Relaxed structures from a DFT study of these cases:
- a layer of atomic N on the Al-terminated θ-CuAl2(001) surface; 5.5 N atoms/nm²
- subsurface interstitial N under the Al-terminated θ-CuAl2(001) surface
- inward diffusion of N at the Al-terminated θ-CuAl2(001) surface
- outward diffusion of N at the Al-terminated θ-CuAl2(001) surface
- the transition state for diffusion of N into the Al-terminated θ-CuAl2(001) surface

They can include metastable forms, forms that only their symmetry keeps from distorting, and reference structures, such as a clean host or a free molecule. Many lattices were held, and may come from another functional. Learned potentials proposed many of the starting structures, and made any amorphous part.

A slab (48 Al, 20 Cu and 4 N atoms), relaxed in rev-vdW-DF2 with the first 24 atoms held:
72
Lattice="8.5418 0 0 0 8.5418 0 0 0 25.7" pbc="T T F"
Al 2.135 0.783 5.5
Al 5.054 2.135 5.5
Al 7.758 2.135 5.5
Al 2.135 3.488 5.5
Al 6.406 5.054 5.5
Al 0.783 6.406 5.5
Al 3.488 6.406 5.5
Al 6.406 7.758 5.5
Cu 0 0 6.717
Cu 4.271 0 6.717
Cu 0 4.271 6.717
Cu 4.271 4.271 6.717
Al 6.406 0.783 7.934
Al 0.783 2.135 7.934
Al 3.488 2.135 7.934
Al 6.406 3.488 7.934
Al 2.135 5.054 7.934
Al 5.054 6.406 7.934
Al 7.758 6.406 7.934
Al 2.135 7.758 7.934
Cu 0 0 9.15
Cu 4.271 0 9.15
Cu 0 4.271 9.15
Cu 4.271 4.271 9.15
Al 7.763 2.133 10.328
Al 2.134 0.761 10.364
Al 5.029 2.131 10.366
Al 2.142 3.489 10.364
Al 6.395 5.028 10.368
Al 0.797 6.407 10.356
Al 3.534 6.4 10.379
Al 6.394 7.769 10.355
Cu 8.522 0.005 11.546
Cu 4.257 0.006 11.593
Cu -0.001 4.256 11.551
Cu 4.256 4.252 11.589
Al 0.8 2.119 12.719
Al 6.377 3.513 12.742
Al 7.747 6.403 12.695
Al 6.371 0.723 12.772
Al 3.484 2.134 12.816
Al 2.125 5.059 12.758
Al 5.075 6.393 12.787
Al 2.102 7.747 12.75
Cu 8.509 0.041 13.978
Cu 8.54 4.203 13.973
Cu 4.26 8.456 14.048
Cu 4.269 4.332 14.063
Al 7.409 2.136 14.89
Al 2.052 0.762 15.112
Al 2.125 3.557 15.146
Al 0.486 6.396 15.143
Al 3.242 6.374 15.179
Al 4.727 2.12 15.3
Al 6.414 4.822 15.331
Al 6.444 7.986 15.451
N 7.288 6.348 15.984
Cu 8.536 3.633 16.526
Cu 4.064 8.407 16.495
Cu 8.424 0.641 16.57
Cu 4.221 4.315 16.638
Al 1.839 7.845 17.515
Al 1.963 4.885 17.564
Al 1.449 2.095 17.729
Al 6.436 3.244 17.671
Al 7.732 6.244 17.839
Al 4.789 6.422 17.788
Al 4.043 1.961 17.965
Al 6.393 0.255 18.143
N 1.012 6.335 18.172
N 5.744 1.882 18.687
N 6.286 7.017 18.674

A slab (48 Al, 20 Cu and 4 N atoms), relaxed in rev-vdW-DF2 with the first 24 atoms held:
72
Lattice="8.5418 0 0 0 8.5418 0 0 0 25.7" pbc="T T F"
Al 2.135 0.783 5.5
Al 5.054 2.135 5.5
Al 7.758 2.135 5.5
Al 2.135 3.488 5.5
Al 6.406 5.054 5.5
Al 0.783 6.406 5.5
Al 3.488 6.406 5.5
Al 6.406 7.758 5.5
Cu 0 0 6.717
Cu 4.271 0 6.717
Cu 0 4.271 6.717
Cu 4.271 4.271 6.717
Al 6.406 0.783 7.934
Al 0.783 2.135 7.934
Al 3.488 2.135 7.934
Al 6.406 3.488 7.934
Al 2.135 5.054 7.934
Al 5.054 6.406 7.934
Al 7.758 6.406 7.934
Al 2.135 7.758 7.934
Cu 0 0 9.15
Cu 4.271 0 9.15
Cu 0 4.271 9.15
Cu 4.271 4.271 9.15
Al 2.144 0.749 10.368
Al 5.037 2.127 10.369
Al 7.794 2.135 10.363
Al 2.139 3.493 10.369
Al 6.409 5.048 10.379
Al 0.77 6.406 10.37
Al 3.531 6.398 10.379
Al 6.413 7.768 10.365
Cu 0.029 4.293 11.575
Cu 4.257 4.26 11.576
Cu 0.02 8.512 11.577
Cu 4.276 8.518 11.579
Al 6.426 0.764 12.712
Al 0.821 2.131 12.699
Al 6.421 3.469 12.677
Al 3.504 2.107 12.785
Al 2.145 5.057 12.809
Al 5.086 6.373 12.804
Al 7.742 6.399 12.832
Al 2.151 7.749 12.783
Cu 4.275 4.24 14.034
Cu 0.011 4.294 14.033
Cu 0.01 8.517 14.035
Cu 4.327 8.499 14.032
Al 2.194 0.574 15.241
Al 8.248 2.16 15.201
Al 3.413 6.311 15.174
Al 4.578 2.103 15.344
Al 2.155 3.635 15.255
Al 6.407 4.253 15.315
Al 0.664 6.385 15.341
Al 6.472 0.185 15.432
N 6.436 2.223 15.734
Cu 4.327 8.185 16.53
Cu 0.143 0.047 16.609
Cu 4.255 4.209 16.689
Cu 0.084 4.252 16.703
Al 1.279 2.151 17.551
Al 6.663 2.825 17.581
Al 5.371 6.081 17.612
Al 2.278 5.021 17.784
Al 2.281 7.981 17.859
Al 4.057 1.738 18.041
Al 8.416 6.388 18.091
Al 6.498 8.535 18.155
N 6.711 6.771 18.648
N 5.806 1.618 18.68
N 1.635 6.479 18.697

A slab (48 Al, 20 Cu and 4 N atoms), relaxed in rev-vdW-DF2 with the first 24 atoms held:
72
Lattice="8.5418 0 0 0 8.5418 0 0 0 25.7" pbc="T T F"
Al 2.135 0.783 5.5
Al 5.054 2.135 5.5
Al 7.758 2.135 5.5
Al 2.135 3.488 5.5
Al 6.406 5.054 5.5
Al 0.783 6.406 5.5
Al 3.488 6.406 5.5
Al 6.406 7.758 5.5
Cu 0 0 6.717
Cu 4.271 0 6.717
Cu 0 4.271 6.717
Cu 4.271 4.271 6.717
Al 6.406 0.783 7.934
Al 0.783 2.135 7.934
Al 3.488 2.135 7.934
Al 6.406 3.488 7.934
Al 2.135 5.054 7.934
Al 5.054 6.406 7.934
Al 7.758 6.406 7.934
Al 2.135 7.758 7.934
Cu 0 0 9.15
Cu 4.271 0 9.15
Cu 0 4.271 9.15
Cu 4.271 4.271 9.15
Al 2.141 0.781 10.321
Al 5.056 2.148 10.356
Al 7.781 2.146 10.356
Al 2.14 3.514 10.372
Al 6.407 5.033 10.374
Al 0.787 6.406 10.354
Al 3.529 6.409 10.371
Al 6.409 7.767 10.352
Cu 0.01 0.001 11.547
Cu 4.276 0.027 11.549
Cu 0.001 4.295 11.581
Cu 4.276 4.281 11.58
Al 6.421 0.806 12.72
Al 0.787 2.16 12.701
Al 3.508 2.175 12.745
Al 2.149 7.765 12.726
Al 6.404 3.472 12.797
Al 2.133 5.081 12.782
Al 5.066 6.429 12.768
Al 7.749 6.424 12.78
Cu 0.046 0.025 13.955
Cu 4.284 0.037 13.963
Cu 4.315 4.293 14.031
Cu 8.498 4.276 14.028
Al 2.209 1.035 14.978
Al 3.36 6.446 15.09
Al 8.021 2.151 15.209
Al 2.145 3.781 15.243
Al 6.433 5.254 15.155
Al 0.624 6.413 15.234
Al 6.439 8.151 15.22
Al 4.901 2.153 15.284
N 6.532 1.503 16.188
Cu 0.43 0.088 16.392
Cu 4.015 8.507 16.422
Cu 4.38 4.443 16.531
Cu 8.502 4.321 16.601
Al 5.324 6.56 17.332
Al 1.263 2.222 17.467
Al 6.453 3.194 17.451
Al 2.248 5.016 17.714
Al 6.125 0.564 17.933
Al 8.362 6.594 17.907
Al 2.243 7.992 17.897
Al 3.88 2.348 18.009
N 6.722 7.388 18.248
N 1.555 6.461 18.628
N 5.577 2.124 18.718

A slab (48 Al, 20 Cu and 4 N atoms), relaxed in rev-vdW-DF2 with the first 24 atoms held:
72
Lattice="8.5418 0 0 0 8.5418 0 0 0 25.7" pbc="T T F"
Al 2.135 0.783 5.5
Al 5.054 2.135 5.5
Al 7.758 2.135 5.5
Al 2.135 3.488 5.5
Al 6.406 5.054 5.5
Al 0.783 6.406 5.5
Al 3.488 6.406 5.5
Al 6.406 7.758 5.5
Cu 0 0 6.717
Cu 4.271 0 6.717
Cu 0 4.271 6.717
Cu 4.271 4.271 6.717
Al 6.406 0.783 7.934
Al 0.783 2.135 7.934
Al 3.488 2.135 7.934
Al 6.406 3.488 7.934
Al 2.135 5.054 7.934
Al 5.054 6.406 7.934
Al 7.758 6.406 7.934
Al 2.135 7.758 7.934
Cu 0 0 9.15
Cu 4.271 0 9.15
Cu 0 4.271 9.15
Cu 4.271 4.271 9.15
Al 2.141 0.781 10.32
Al 5.051 2.148 10.356
Al 7.776 2.145 10.354
Al 2.14 3.513 10.371
Al 6.407 5.032 10.373
Al 0.787 6.406 10.355
Al 3.53 6.41 10.371
Al 6.408 7.767 10.353
Cu 0.01 0.001 11.547
Cu 4.275 0.027 11.55
Cu 0 4.293 11.58
Cu 4.276 4.284 11.579
Al 6.422 0.804 12.719
Al 0.785 2.159 12.699
Al 3.513 2.177 12.743
Al 2.149 7.76 12.724
Al 6.402 3.469 12.793
Al 2.133 5.078 12.779
Al 5.067 6.432 12.77
Al 7.75 6.423 12.778
Cu 0.047 0.021 13.957
Cu 4.283 0.037 13.968
Cu 4.318 4.295 14.029
Cu 8.494 4.268 14.026
Al 2.206 1.053 14.953
Al 3.365 6.449 15.095
Al 8.024 2.139 15.224
Al 2.146 3.797 15.242
Al 6.435 5.264 15.153
Al 0.627 6.406 15.229
Al 6.441 8.164 15.225
Al 4.886 2.16 15.295
N 6.518 1.499 16.183
Cu 0.468 0.073 16.393
Cu 3.992 8.525 16.43
Cu 4.383 4.454 16.528
Cu 8.502 4.312 16.592
Al 5.311 6.571 17.331
Al 6.455 3.204 17.449
Al 1.282 2.198 17.454
Al 2.241 4.948 17.749
Al 6.12 0.573 17.932
Al 8.358 6.583 17.898
Al 2.254 7.917 17.899
Al 3.89 2.396 18.022
N 6.72 7.395 18.232
N 1.543 6.404 18.639
N 5.584 2.135 18.721
